Relaxed structures: RuAl(110) on MgAl2O4(001) (spinel structure)

The metal film is strained to fit the substrate, and the learned potential PET-MAD placed it. DFT then relaxed the substrate's upper half and the film's two nearest planes, with the rest of the film rigid.

The substrate's slab alone (32 Al, 16 Mg and 64 O atoms), relaxed in r2SCAN+rVV10:
112
Lattice="5.7061 5.7061 0 -11.4121 11.4121 0 0 0 25.9598" pbc="T T F"
O 0 2.95 5.5
O 0.004 5.427 5.535
O -5.706 8.656 5.5
O -0.007 8.838 5.535
O -5.702 11.133 5.535
O -0.004 11.315 5.502
O -5.713 14.544 5.535
O -5.71 17.021 5.502
Mg -1.418 1.421 5.718
Mg 1.419 1.432 5.716
O -2.769 3.023 5.719
O 2.767 3.025 5.738
O -2.94 5.535 5.719
O 2.936 5.534 5.738
Mg -7.124 7.127 5.718
Mg -4.287 7.138 5.716
O -8.475 8.73 5.719
O -2.939 8.731 5.738
O -8.646 11.241 5.719
O -2.77 11.241 5.738
Al -1.378 4.291 5.783
Al 1.39 4.299 5.802
Al -7.084 9.997 5.783
Al -4.316 10.005 5.802
Al -1.391 9.967 5.802
Al 1.378 9.973 5.784
Al -7.097 15.674 5.802
Al -4.329 15.679 5.784
Mg -0.001 7.133 6.464
Mg -5.707 12.839 6.464
O -4.114 4.265 7.608
O -1.593 4.294 7.608
O 1.6 4.295 7.634
O 4.105 4.264 7.634
O -9.82 9.971 7.608
O -7.299 10 7.608
O -4.106 10.001 7.634
O -1.601 9.97 7.634
Al -2.826 5.7 7.714
O -4.065 7.128 7.731
O 4.064 7.136 7.731
Al 2.826 8.565 7.715
Al -8.533 11.407 7.714
O -9.771 12.834 7.731
O -1.642 12.842 7.731
Al -2.88 14.271 7.715
Al 2.828 5.705 7.757
O -1.541 7.128 7.762
O 1.539 7.137 7.762
Al -2.83 8.56 7.757
Al -2.878 11.411 7.757
O -7.247 12.835 7.762
O -4.167 12.843 7.762
Al -8.536 14.266 7.757
Mg 0 4.28 8.686
Mg -5.706 9.986 8.686
Mg 0 9.986 8.686
Mg -5.706 15.692 8.686
Al -1.424 1.452 9.616
O -2.848 5.819 9.613
O 2.85 5.922 9.643
Al -4.28 7.108 9.617
Al -7.13 7.158 9.616
O -2.849 8.345 9.644
O 2.849 8.446 9.612
O -8.554 11.526 9.613
O -2.857 11.628 9.643
Al -9.986 12.814 9.617
O -8.555 14.051 9.644
O -2.857 14.152 9.612
O 0.015 0.173 9.741
O -0.015 2.679 9.74
O -5.691 5.879 9.741
Al -1.42 7.106 9.66
Al 1.422 7.16 9.658
O -5.721 8.385 9.74
Al -7.126 12.812 9.66
Al -4.284 12.866 9.658
O -0.014 5.872 9.767
O 0.015 8.394 9.767
O -5.72 11.578 9.767
O -5.691 14.1 9.767
Mg -2.852 4.28 10.908
Mg -8.559 9.986 10.908
O -1.254 1.345 11.636
O 1.255 1.511 11.635
Al -0.019 2.888 11.571
Al -0.008 5.656 11.59
O -6.96 7.051 11.636
O -4.451 7.217 11.635
Al -5.725 8.594 11.571
Al 0.015 8.608 11.591
Al -5.714 11.362 11.59
Al 0.02 11.376 11.572
Al -5.692 14.314 11.591
Al -5.686 17.082 11.572
Mg 2.849 2.861 11.658
Mg 2.861 5.698 11.657
O 1.258 7.046 11.654
O -1.254 7.22 11.655
Mg -2.857 8.567 11.658
Mg -2.846 11.404 11.657
O -4.449 12.752 11.654
O -6.96 12.926 11.655
O -1.147 4.276 11.838
O -6.853 9.982 11.838
O 1.148 9.991 11.84
O -4.558 15.697 11.84
O 1.33 4.278 11.869
O -4.377 9.984 11.869
O -1.328 9.99 11.871
O -7.034 15.696 11.871

The strained film alone (40 Al and 40 Ru atoms), relaxed in r2SCAN+rVV10:
80
Lattice="5.7061 5.7061 0 -11.4121 11.4121 0 0 0 25.9598" pbc="T T F"
Ru -1.292 1.791 14.245
Ru -3.575 4.073 14.245
Ru 1.561 4.644 14.245
Ru -5.857 6.356 14.245
Ru -0.722 6.926 14.245
Ru -8.14 8.638 14.245
Ru -3.004 9.209 14.245
Ru -10.422 10.921 14.245
Ru -5.287 11.491 14.245
Ru -7.569 13.774 14.245
Al 1.276 2.076 14.26
Al -1.007 4.358 14.26
Al 4.129 4.929 14.26
Al -3.289 6.641 14.26
Al 1.846 7.211 14.26
Al -5.572 8.923 14.26
Al -0.436 9.494 14.26
Al -7.854 11.206 14.26
Al -2.719 11.776 14.26
Al -5.001 14.059 14.26
Al -0.152 0.649 16.287
Al -2.435 2.931 16.287
Ru 0.133 3.216 16.311
Al 2.701 3.502 16.287
Al -4.717 5.213 16.287
Ru -2.149 5.499 16.311
Al 0.418 5.784 16.287
Ru 2.986 6.069 16.311
Al -6.999 7.496 16.287
Ru -4.432 7.781 16.311
Al -1.864 8.067 16.287
Ru 0.704 8.352 16.311
Al -9.282 9.778 16.287
Ru -6.714 10.064 16.311
Al -4.146 10.349 16.287
Ru -1.579 10.634 16.311
Ru -8.997 12.346 16.311
Al -6.429 12.631 16.287
Ru -3.861 12.917 16.311
Ru -6.144 15.199 16.311
Ru -1.293 1.79 18.342
Al 1.275 2.076 18.342
Ru -3.575 4.073 18.342
Al -1.007 4.358 18.342
Ru 1.561 4.643 18.342
Al 4.128 4.929 18.342
Ru -5.857 6.355 18.342
Al -3.29 6.641 18.342
Ru -0.722 6.926 18.342
Al 1.846 7.211 18.342
Ru -8.14 8.638 18.342
Al -5.572 8.923 18.342
Ru -3.004 9.208 18.342
Al -0.437 9.494 18.342
Ru -10.422 10.92 18.342
Al -7.855 11.205 18.342
Ru -5.287 11.491 18.342
Al -2.719 11.776 18.342
Ru -7.569 13.773 18.342
Al -5.002 14.058 18.342
Al -0.151 0.649 20.447
Al -2.434 2.932 20.447
Ru 0.134 3.217 20.447
Al 2.702 3.502 20.447
Al -4.716 5.214 20.447
Ru -2.148 5.499 20.447
Al 0.419 5.785 20.447
Ru 2.987 6.07 20.447
Al -6.999 7.496 20.447
Ru -4.431 7.782 20.447
Al -1.863 8.067 20.447
Ru 0.705 8.352 20.447
Al -9.281 9.779 20.447
Ru -6.713 10.064 20.447
Al -4.146 10.35 20.447
Ru -1.578 10.635 20.447
Ru -8.996 12.347 20.447
Al -6.428 12.632 20.447
Ru -3.86 12.917 20.447
Ru -6.143 15.2 20.447
